Relaxed structures from a DFT study of these cases:
- an In vacancy with added 2 H near the interface of amorphous HfO2 on amorphous In3GaZn2O8
- an In vacancy near the interface of amorphous HfO2 on amorphous In3GaZn2O8

They can include metastable forms and reference structures, such as a clean host or a free molecule. Learned potentials proposed many of the starting structures, and made any amorphous part.

A periodic cell (Ga10H2Hf40In29O160Zn20, charge -1), relaxed in r2SCAN:
261
Lattice="11 0 0 0 11 0 0 0 26.6804" pbc="T T T"
O 4.341 5.737 0.322
In 1.718 9.249 0.258
O 5.065 0.001 0.501
Ga 0.83 4.08 0.744
O 3.466 8.256 0.716
O 10.499 5.391 0.909
In 9.61 1.832 0.954
Zn 5.073 1.862 1.089
O 0.393 7.783 1.123
O 7.001 5.284 1.424
Zn 6.891 7.369 1.413
O 7.4 9.661 1.479
O 8.837 7.333 1.57
In 9.593 9.383 1.788
O 0.577 2.61 1.912
In 4.861 9.498 1.949
O 0.681 10.218 1.881
In 1.873 0.955 1.983
O 1.934 5.05 1.978
In 3.648 6.498 2.104
Zn 7.212 0.399 2.332
In 8.879 5.253 2.342
O 3.57 2.151 2.421
Ga 0.723 6.451 2.405
O 9.222 0.401 2.48
O 6.429 2.258 2.517
Zn 5.93 4.1 2.461
O 5.377 7.598 2.748
O 9.136 3.186 2.758
O 3.117 10.403 2.905
Zn 3.025 3.793 3.297
O 2.105 7.347 3.278
O 4.597 5.009 3.45
O 5.764 10.688 3.552
O 10.496 5.917 3.663
In 1.507 9.255 3.672
Zn 4.221 0.836 3.84
O 10.239 9.075 3.87
Zn 7.756 2.431 3.99
In 10.994 3.361 3.994
O 0.689 1.25 4.248
O 7.875 5.598 4.232
In 9.93 0.113 4.518
In 5.758 6.566 4.655
In 9.228 7.359 4.679
O 1.854 3.944 4.785
O 7.271 8.086 4.853
O 7.986 0.671 4.951
In 6.624 9.926 5.343
O 3.479 1.317 5.495
O 9.763 3.607 5.629
O 3.815 6.888 5.638
O 7.028 3.072 5.692
O 1.825 9.342 5.713
Ga 8.059 4.634 5.863
In 1.523 1.109 6.234
In 2.618 5.229 6.254
O 4.717 9.683 6.314
O 6.301 5.499 6.353
O 10.633 0.03 6.507
O 9.89 7.935 6.548
Ga 3.314 8.455 6.46
Ga 4.231 0.379 6.913
Zn 5.486 3.552 6.9
In 7.61 1.411 6.991
Zn 0.319 9.161 6.979
O 7.432 10.337 7.227
O 5.545 1.521 7.432
O 8.83 5.314 7.413
O 0.986 5.503 7.449
O 3.823 4.204 7.539
In 10.562 3.955 7.669
O 2.716 0.258 7.921
O 0.858 2.233 7.92
Ga 9.104 7.055 7.931
O 9.075 2.305 8.093
Zn 6.279 6.079 8.147
O 2.722 8.076 8.151
In 10.321 0.576 8.568
O 7.501 7.569 8.712
O 6.365 3.998 8.758
O 0.474 9.772 8.835
Zn 1.383 6.767 8.913
In 7.032 9.661 9.134
Zn 2.164 1.85 9.343
O 10.379 7.02 9.265
Zn 5.405 1.247 9.45
In 4.388 4.428 9.61
In 2.625 9.66 9.552
O 7.276 1.161 9.718
O 5.232 6.352 9.742
O 9.057 10.05 9.742
O 4.91 10.314 9.654
In 8.021 3.355 9.769
O 10.024 4.253 9.794
O 3.995 2.41 9.895
O 2.644 5.71 10.146
H 3.274 6.449 10.265
Ga 10.487 8.804 10.26
O 10.469 1.224 10.519
O 1.292 8.094 10.65
O 2.36 0.354 10.779
Ga 9.749 5.933 10.786
In 6.805 7.026 10.985
O 1.696 2.998 11.156
O 7.96 5.283 11.168
O 6.672 9.096 11.198
In 8.564 0.583 11.26
O 9.141 7.676 11.314
In 10.647 3.064 11.593
Ga 5.154 10.093 11.598
Zn 0.773 0.368 11.848
O 8.523 2.71 11.773
O 3.597 8.969 11.77
In 3.555 1.926 11.942
H 4.019 8.096 11.924
O 4.079 4.111 12.044
In 2.078 4.861 12.069
O 10.897 5.263 12.137
O 10.809 9.698 12.097
O 5.416 0.873 12.232
O 5.374 6.84 12.606
In 1.391 8.311 12.736
Zn 8.089 4.252 12.907
O 10.831 1.51 13.143
In 9.13 8.796 13.081
O 8.089 10.742 13.054
Ga 5.006 5.166 13.213
O 2.253 6.471 13.441
O 2.625 0.994 13.585
O 5.232 9.862 13.714
O 6.407 4.12 13.76
O 1.24 3.898 13.914
O 10.71 7.538 13.882
Zn 5.884 8.036 14.047
Hf 6.377 0.43 14.218
O 7.748 7.821 14.183
O 9.269 4.651 14.388
Hf 0.096 5.644 14.366
Zn 3.394 10.358 14.353
Zn 9.774 0.718 14.651
Hf 1.186 2.041 14.68
O 2.248 8.773 14.692
O 4.331 5.312 14.971
O 5.216 1.952 15.077
O 8.087 0.447 15.411
Hf 3.116 6.965 15.371
O 0.473 10.953 15.386
Zn 8.363 6.744 15.573
O 10.429 2.435 15.663
Hf 5.835 3.928 15.731
O 4.87 7.987 15.712
O 1.538 5.832 15.954
O 2.465 2.405 16.224
O 5.86 10.791 16.197
O 10.055 5.985 16.259
O 3.115 10.75 16.304
O 7.507 2.834 16.357
Hf 9.279 3.904 16.39
O 6.976 5.477 16.353
Hf 1.367 9.753 16.651
Hf 4.347 1.248 16.831
O 7.634 7.949 17.079
Hf 5.81 8.954 17.208
Hf 7.79 0.946 17.319
O 4.687 3.429 17.324
O 2.497 7.839 17.325
O 10.799 8.315 17.386
O 0.12 4.111 17.614
Hf 0.644 6.448 17.694
O 9.48 10.7 17.665
Hf 2.002 3.339 17.905
O 8.628 4.666 18.199
O 5.94 1.302 18.316
O 9.23 2.083 18.275
Hf 7.087 6.037 18.328
Hf 9.036 8.83 18.339
O 5.299 7.405 18.44
O 4.489 9.914 18.544
O 7.228 10.052 18.537
O 1.291 10.68 18.474
O 3.361 1.919 18.673
O 2.187 5.179 18.761
O 0.892 2.143 19.129
Hf 10.482 0.572 19.232
O 5.979 4.841 19.338
Hf 3.584 8.157 19.342
Hf 5.234 3.027 19.423
Hf 10.033 3.683 19.429
O 10.672 5.874 19.521
O 8.348 7.198 19.495
O 1.46 7.719 19.748
O 10.002 9.498 20.011
Hf 5.908 10.726 20.042
Hf 2.501 0.68 20.069
O 6.813 2.452 20.505
O 4.51 1.053 20.725
O 9.819 1.943 20.719
O 8.7 4.511 20.73
Hf 1.516 5.78 20.656
O 3.612 6.616 20.675
O 2.72 9.707 20.728
O 5.109 9.07 20.935
O 0.643 0.189 21.007
O 4.277 3.708 21.131
O 0.471 3.998 21.052
Hf 9.288 6.353 21.14
Hf 0.701 9.082 21.193
O 7.342 10.694 21.398
O 2.296 1.934 21.706
O 0.091 6.984 21.901
Hf 7.481 3.489 21.992
Hf 0.315 2.148 22.077
O 8.024 7.622 22.095
Hf 4.392 5.503 22.206
O 6.405 5.211 22.381
O 2.255 5.636 22.548
Hf 4.141 2.158 22.637
Hf 3.908 9.138 22.577
Hf 8.203 9.537 22.662
O 1.959 8.566 22.822
O 10.218 9.407 22.801
O 4.18 0.039 23.11
O 8.848 5.37 23.087
O 6.18 2.366 23.253
O 8.89 2.616 23.277
O 4.802 7.37 23.283
O 4.033 4.061 23.619
O 0.603 0.672 23.728
O 0.429 3.25 23.817
Hf 7.25 6.596 23.801
Hf 1.342 6.873 23.825
O 7.266 8.659 24.266
O 8.611 10.926 24.251
Hf 9.72 4.205 24.539
O 3.207 1.847 24.553
Hf 7.519 1.708 24.673
Hf 10.5 10.253 24.692
O 6.125 0.192 24.912
O 10.923 5.909 24.907
O 3.74 9.203 24.857
O 5.753 5.788 24.998
O 2.794 6.307 25.056
O 0.574 8.505 25.24
Hf 4.118 0.125 25.251
Hf 1.168 1.896 25.27
O 8.042 3.51 25.494
O 8.392 6.274 25.493
Hf 3.859 4.308 25.591
Hf 4.48 7.38 25.584
Hf 7.267 9.901 26.081
O 10.834 0.572 26.202
O 10.594 3.125 26.201
O 9.276 9.153 26.22
O 2.165 3.511 26.282
Zn 6.752 4.681 26.301
O 5.287 3.136 26.353
Hf 10.019 7.112 26.354
O 2.378 0.313 26.502
O 7.924 0.963 26.63
O 6.035 8.287 26.559

A periodic cell (Ga10H2Hf40In29O160Zn20, charge -1), relaxed in r2SCAN:
261
Lattice="11 0 0 0 11 0 0 0 26.6804" pbc="T T T"
O 4.341 5.733 0.321
In 1.715 9.247 0.262
O 5.049 0.007 0.518
Ga 0.833 4.073 0.744
O 3.464 8.256 0.723
O 10.5 5.384 0.912
In 9.618 1.827 0.956
Zn 5.042 1.871 1.089
O 0.391 7.78 1.125
O 6.997 5.288 1.422
Zn 6.893 7.378 1.416
O 7.407 9.642 1.472
O 8.841 7.328 1.584
In 9.601 9.378 1.79
O 0.571 2.608 1.919
O 0.69 10.207 1.904
In 1.867 0.949 2.004
O 1.931 5.043 1.982
In 4.849 9.501 1.959
In 3.646 6.497 2.099
Zn 7.204 0.411 2.255
In 8.873 5.246 2.338
O 3.557 2.152 2.433
Ga 0.719 6.446 2.403
O 9.219 0.397 2.48
O 6.418 2.267 2.504
Zn 5.919 4.11 2.454
O 9.129 3.182 2.779
O 5.374 7.601 2.752
O 3.115 10.402 2.945
Zn 3.016 3.794 3.312
O 2.104 7.333 3.283
O 4.587 5.013 3.454
O 5.778 10.702 3.533
O 10.494 5.91 3.664
In 1.519 9.236 3.707
Zn 4.235 0.842 3.85
O 10.243 9.075 3.881
Zn 7.724 2.403 3.981
In 10.983 3.385 3.999
O 7.868 5.612 4.225
O 0.682 1.271 4.256
In 9.931 0.118 4.514
In 5.738 6.572 4.66
In 9.214 7.362 4.667
O 1.846 3.955 4.804
O 7.255 8.08 4.894
O 7.993 0.67 4.963
In 6.622 9.939 5.33
O 3.498 1.359 5.498
O 9.774 3.677 5.65
O 7.028 3.061 5.694
O 3.814 6.913 5.667
Ga 8.052 4.627 5.837
O 1.821 9.279 5.761
In 1.53 1.154 6.23
In 2.598 5.266 6.254
O 6.261 5.449 6.327
O 4.716 9.723 6.303
O 10.637 0.053 6.511
O 9.872 7.952 6.537
Ga 3.34 8.476 6.529
Ga 4.23 0.41 6.931
Zn 5.452 3.562 6.91
In 7.604 1.413 6.999
Zn 0.291 9.188 6.982
O 7.416 10.344 7.228
O 8.744 5.347 7.429
O 5.54 1.566 7.455
O 0.978 5.563 7.47
O 3.791 4.244 7.561
In 10.543 4.002 7.682
O 2.691 0.272 7.891
O 0.84 2.285 7.895
Ga 9.096 7.093 7.928
O 9.06 2.336 8.092
Zn 6.481 5.998 8.125
O 2.914 8.055 8.273
In 10.329 0.592 8.572
O 7.493 7.58 8.75
O 0.485 9.765 8.842
O 6.315 4.109 8.853
Zn 1.383 6.811 8.933
In 6.996 9.702 9.14
Zn 2.147 1.902 9.294
O 10.333 7.031 9.269
H 4.56 7.17 9.291
Zn 5.384 1.239 9.489
In 4.309 4.456 9.625
O 5.192 6.5 9.618
O 4.894 10.32 9.618
O 7.263 1.203 9.712
In 2.628 9.69 9.652
O 9.043 10.054 9.735
In 8.01 3.366 9.779
O 10.022 4.269 9.788
O 3.981 2.43 9.864
O 2.627 5.725 10.216
Ga 10.483 8.812 10.27
O 10.428 1.245 10.513
H 3.056 6.541 10.521
O 1.242 8.002 10.614
O 2.268 0.492 10.691
Ga 9.768 5.942 10.792
In 6.938 7.12 11.041
O 7.956 5.299 11.132
O 1.69 3.046 11.161
O 6.615 9.146 11.188
In 8.535 0.592 11.257
O 9.13 7.689 11.359
In 10.642 3.077 11.591
Ga 5.022 10.022 11.635
O 3.365 9.211 11.742
Zn 0.758 0.393 11.845
O 8.515 2.73 11.772
In 3.534 1.907 11.906
O 4.114 4.13 11.987
In 2.084 4.838 12.144
O 10.868 9.692 12.063
O 5.383 0.844 12.222
O 10.88 5.262 12.155
O 5.553 6.761 12.593
In 1.561 8.344 12.673
Zn 8.1 4.27 12.906
O 10.821 1.53 13.139
In 9.236 8.827 13.136
O 8.12 10.747 13.057
Ga 5.064 5.13 13.193
O 2.291 6.471 13.451
O 2.602 1.012 13.568
O 5.225 9.83 13.713
O 6.425 4.04 13.754
O 1.232 3.91 13.95
O 10.805 7.574 13.87
Zn 5.908 8.014 14.02
Hf 6.365 0.408 14.198
O 7.795 7.895 14.206
Zn 3.372 10.355 14.295
O 9.255 4.706 14.393
Hf 0.106 5.684 14.377
Zn 9.753 0.737 14.637
Hf 1.175 2.038 14.689
O 2.27 8.76 14.737
O 4.358 5.293 14.938
O 5.218 1.931 15.078
O 8.072 0.447 15.406
Hf 3.143 6.957 15.372
O 0.462 10.957 15.374
Zn 8.359 6.738 15.556
O 10.404 2.44 15.651
Hf 5.843 3.906 15.725
O 4.912 7.949 15.702
O 1.556 5.839 15.964
O 2.46 2.4 16.225
O 5.856 10.771 16.191
O 6.994 5.459 16.342
O 10.069 6.002 16.265
O 3.114 10.755 16.277
O 7.515 2.829 16.368
Hf 9.276 3.92 16.385
Hf 1.377 9.749 16.622
Hf 4.351 1.23 16.827
O 7.642 7.93 17.084
Hf 5.821 8.943 17.2
Hf 7.795 0.94 17.315
O 4.691 3.417 17.318
O 2.527 7.831 17.348
O 10.817 8.315 17.385
O 0.123 4.103 17.608
Hf 0.659 6.45 17.701
O 9.485 10.69 17.658
Hf 2.005 3.331 17.906
O 8.636 4.658 18.203
O 5.947 1.291 18.314
O 9.234 2.066 18.286
Hf 7.093 6.03 18.32
Hf 9.046 8.82 18.331
O 5.308 7.395 18.439
O 4.493 9.905 18.54
O 7.235 10.039 18.532
O 1.302 10.675 18.464
O 3.367 1.911 18.672
O 2.193 5.169 18.766
O 0.895 2.135 19.128
Hf 10.49 0.558 19.226
O 5.985 4.829 19.329
Hf 3.582 8.143 19.32
Hf 5.239 3.016 19.417
Hf 10.04 3.668 19.427
O 10.676 5.861 19.524
O 8.354 7.186 19.494
O 1.455 7.705 19.745
O 10.008 9.488 20.007
Hf 5.92 10.716 20.039
Hf 2.51 0.662 20.059
O 6.814 2.442 20.508
O 4.516 1.04 20.723
O 9.83 1.928 20.724
O 8.71 4.494 20.736
Hf 1.519 5.768 20.657
O 3.613 6.612 20.674
O 2.728 9.688 20.721
O 5.128 9.07 20.944
O 0.654 0.174 21.003
O 4.282 3.698 21.128
O 0.479 3.985 21.054
Hf 9.291 6.341 21.136
Hf 0.706 9.07 21.188
O 7.359 10.693 21.392
O 2.304 1.919 21.701
O 0.091 6.973 21.904
Hf 7.482 3.478 21.993
Hf 0.327 2.135 22.072
O 8.029 7.613 22.095
Hf 4.394 5.492 22.198
O 6.406 5.203 22.378
O 2.259 5.628 22.55
Hf 4.144 2.145 22.633
Hf 3.914 9.13 22.569
Hf 8.206 9.529 22.658
O 1.962 8.557 22.82
O 10.219 9.402 22.8
O 4.186 0.028 23.114
O 8.846 5.36 23.093
O 6.182 2.356 23.261
O 8.883 2.605 23.287
O 4.803 7.362 23.285
O 4.034 4.05 23.615
O 0.608 0.66 23.731
O 0.429 3.236 23.817
Hf 7.25 6.587 23.797
Hf 1.343 6.867 23.822
O 7.266 8.65 24.263
O 8.607 10.915 24.262
Hf 9.722 4.191 24.538
O 3.206 1.835 24.553
Hf 7.516 1.702 24.683
Hf 10.502 10.243 24.689
O 6.125 0.183 24.927
O 10.923 5.9 24.906
O 3.736 9.196 24.861
O 5.752 5.779 24.996
O 2.793 6.298 25.058
O 0.577 8.497 25.242
Hf 4.117 0.116 25.255
Hf 1.171 1.885 25.272
O 8.049 3.5 25.509
O 8.389 6.274 25.498
Hf 3.859 4.305 25.584
Hf 4.479 7.374 25.579
Hf 7.276 9.881 26.071
O 10.834 0.561 26.205
O 10.599 3.116 26.203
O 9.283 9.141 26.22
O 2.169 3.503 26.283
Zn 6.754 4.679 26.299
O 5.287 3.133 26.35
Hf 10.021 7.103 26.352
O 2.376 0.309 26.512
O 6.033 8.281 26.554
O 7.92 0.953 26.65

A periodic cell (Ga10H2Hf40In29O160Zn20, charge -1), relaxed in r2SCAN:
261
Lattice="11 0 0 0 11 0 0 0 26.6804" pbc="T T T"
O 4.347 5.736 0.315
In 1.722 9.249 0.259
O 5.056 10.998 0.516
Ga 0.838 4.07 0.742
O 3.471 8.257 0.722
O 10.508 5.383 0.906
In 9.621 1.825 0.954
Zn 5.053 1.86 1.089
O 0.403 7.776 1.122
O 7.009 5.294 1.416
Zn 6.907 7.385 1.412
O 7.415 9.642 1.472
O 8.855 7.33 1.583
In 9.612 9.376 1.795
O 0.58 2.603 1.916
O 0.701 10.199 1.904
In 1.87 0.941 2.025
O 1.943 5.04 1.974
In 4.854 9.499 1.964
In 3.655 6.494 2.095
Zn 7.217 0.407 2.264
In 8.885 5.243 2.332
O 3.57 2.135 2.436
Zn 5.932 4.098 2.428
Ga 0.732 6.441 2.398
O 9.233 0.391 2.48
O 6.433 2.26 2.502
O 5.382 7.596 2.741
O 9.135 3.177 2.764
O 3.121 10.386 2.967
Zn 3.032 3.788 3.297
O 2.116 7.325 3.286
O 4.604 5.002 3.43
O 5.788 10.702 3.535
O 10.51 5.904 3.659
In 1.521 9.225 3.716
Zn 4.243 0.835 3.861
O 10.27 9.076 3.892
Zn 7.737 2.412 3.984
In 10.989 3.37 3.989
O 7.895 5.591 4.221
O 0.716 1.253 4.255
In 9.953 0.126 4.517
In 5.786 6.547 4.624
In 9.237 7.349 4.667
O 1.852 3.928 4.78
O 7.282 8.087 4.821
O 8.014 0.674 4.959
In 6.665 9.935 5.316
O 3.497 1.324 5.513
O 9.789 3.624 5.644
O 3.859 6.874 5.643
O 7.041 3.06 5.697
O 1.835 9.18 5.787
Ga 8.076 4.62 5.851
In 2.58 5.249 6.227
In 1.546 1.183 6.261
O 6.318 5.477 6.315
O 4.754 9.714 6.284
Ga 3.411 8.454 6.426
O 10.675 0.054 6.511
O 9.84 7.958 6.541
Ga 4.245 0.39 6.942
Zn 5.484 3.563 6.914
In 7.618 1.413 7.004
Zn 0.267 9.168 6.966
O 7.44 10.342 7.216
O 5.551 1.546 7.449
O 8.81 5.319 7.417
O 0.949 5.604 7.404
O 3.799 4.215 7.475
In 10.565 3.998 7.692
O 2.708 0.206 7.899
Ga 9.098 7.06 7.933
O 0.872 2.274 7.952
O 9.081 2.324 8.1
Zn 6.307 6.076 8.098
O 3.112 8.018 8.272
In 10.346 0.59 8.578
H 3.865 7.507 8.711
O 7.497 7.585 8.709
O 6.298 4.087 8.805
O 0.513 9.743 8.816
Zn 1.346 6.606 9.102
In 7.038 9.7 9.131
O 10.36 7.021 9.268
Zn 2.118 1.953 9.438
Zn 5.378 1.32 9.478
O 5.096 6.543 9.532
In 4.231 4.564 9.567
In 2.616 9.71 9.605
O 4.916 10.364 9.642
O 7.262 1.179 9.704
O 9.078 10.077 9.719
In 7.981 3.391 9.756
O 9.986 4.28 9.803
O 3.969 2.484 9.9
O 2.442 5.453 10.094
Ga 10.486 8.809 10.261
O 10.459 1.247 10.525
O 1.292 8.092 10.633
O 2.351 0.395 10.789
Ga 9.697 5.961 10.801
In 6.69 7.036 10.892
O 7.892 5.336 11.147
O 6.655 9.1 11.176
In 8.556 0.619 11.255
O 1.649 2.92 11.269
O 9.152 7.717 11.306
In 10.605 3.092 11.622
Ga 5.154 10.12 11.589
O 3.575 9.011 11.7
O 8.483 2.749 11.76
H 3.943 8.105 11.754
Zn 0.774 0.412 11.879
In 3.564 1.971 11.967
In 2.048 4.885 12.018
O 4.047 4.117 12.081
O 10.821 9.717 12.091
O 5.415 0.897 12.227
O 10.831 5.275 12.155
O 5.352 6.832 12.565
In 1.368 8.31 12.735
Zn 8.057 4.298 12.897
O 8.054 10.75 13.027
In 9.112 8.816 13.071
O 10.779 1.52 13.165
Ga 4.976 5.176 13.219
O 2.213 6.474 13.451
O 2.604 1.003 13.589
O 5.203 9.872 13.685
O 6.389 4.139 13.763
O 1.208 3.92 13.919
O 10.684 7.559 13.888
Zn 5.859 8.04 14.002
Hf 6.364 0.43 14.21
O 7.725 7.866 14.197
O 9.239 4.67 14.39
Hf 0.08 5.659 14.362
Zn 3.373 10.372 14.354
Zn 9.77 0.725 14.686
Hf 1.168 2.069 14.669
O 2.235 8.784 14.688
O 4.324 5.33 14.984
O 5.208 1.957 15.07
O 8.074 0.435 15.407
Hf 3.099 6.972 15.367
O 0.465 10.962 15.397
Zn 8.35 6.754 15.555
O 10.417 2.447 15.678
Hf 5.829 3.932 15.728
O 4.862 7.997 15.688
O 1.525 5.839 15.958
O 2.453 2.411 16.218
O 5.842 10.79 16.186
O 10.04 5.993 16.262
O 3.106 10.753 16.311
O 7.497 2.83 16.356
Hf 9.261 3.917 16.388
O 6.982 5.471 16.353
Hf 1.357 9.758 16.65
Hf 4.338 1.253 16.823
O 7.625 7.944 17.082
Hf 5.8 8.949 17.191
Hf 7.781 0.944 17.317
O 4.68 3.429 17.322
O 2.494 7.843 17.326
O 10.792 8.316 17.389
O 0.108 4.116 17.617
Hf 0.632 6.447 17.693
O 9.475 10.698 17.663
Hf 1.988 3.337 17.901
O 8.619 4.66 18.207
O 5.931 1.3 18.311
O 9.213 2.074 18.29
Hf 7.081 6.037 18.325
Hf 9.027 8.828 18.336
O 5.289 7.397 18.424
O 4.486 9.904 18.541
O 7.22 10.053 18.527
O 1.283 10.677 18.48
O 3.351 1.919 18.671
O 2.18 5.176 18.76
O 0.879 2.141 19.127
Hf 10.472 0.567 19.235
O 5.972 4.84 19.338
Hf 3.577 8.149 19.329
Hf 5.228 3.026 19.418
Hf 10.027 3.675 19.43
O 10.666 5.87 19.526
O 8.344 7.194 19.495
O 1.454 7.714 19.747
O 9.993 9.495 20.013
Hf 5.903 10.719 20.035
Hf 2.496 0.674 20.064
O 6.804 2.448 20.506
O 4.505 1.045 20.721
O 9.815 1.938 20.728
O 8.7 4.504 20.738
Hf 1.513 5.774 20.654
O 3.609 6.613 20.671
O 2.718 9.701 20.724
O 5.11 9.064 20.933
O 0.64 0.184 21.009
O 4.273 3.701 21.129
O 0.47 3.991 21.054
Hf 9.287 6.348 21.138
Hf 0.699 9.078 21.188
O 7.339 10.688 21.392
O 2.296 1.926 21.706
O 0.089 6.979 21.903
Hf 7.478 3.479 21.992
Hf 0.317 2.143 22.077
O 8.024 7.618 22.094
Hf 4.392 5.496 22.198
O 6.405 5.205 22.38
O 2.257 5.63 22.546
Hf 4.141 2.148 22.634
Hf 3.908 9.133 22.57
Hf 8.203 9.534 22.657
O 1.958 8.562 22.819
O 10.217 9.405 22.8
O 4.187 0.03 23.113
O 8.849 5.367 23.094
O 6.18 2.358 23.261
O 8.885 2.61 23.285
O 4.799 7.367 23.282
O 4.034 4.053 23.615
O 0.607 0.664 23.733
O 0.43 3.24 23.82
Hf 7.254 6.591 23.798
Hf 1.344 6.868 23.821
O 7.269 8.654 24.261
O 8.609 10.92 24.259
Hf 9.724 4.195 24.539
O 3.209 1.836 24.553
Hf 7.517 1.705 24.682
Hf 10.502 10.244 24.69
O 6.126 0.187 24.927
O 10.926 5.902 24.904
O 3.734 9.198 24.86
O 5.755 5.782 24.991
O 2.796 6.3 25.055
O 0.579 8.498 25.241
Hf 4.119 0.117 25.255
Hf 1.174 1.883 25.275
O 8.05 3.503 25.506
O 8.392 6.277 25.499
Hf 3.863 4.306 25.585
Hf 4.481 7.377 25.578
Hf 7.278 9.885 26.073
O 10.838 0.558 26.207
O 10.601 3.115 26.203
O 9.286 9.143 26.219
O 2.172 3.504 26.279
Zn 6.76 4.688 26.294
O 5.29 3.137 26.359
Hf 10.028 7.107 26.351
O 2.382 0.311 26.514
O 6.039 8.281 26.549
O 7.923 0.954 26.647
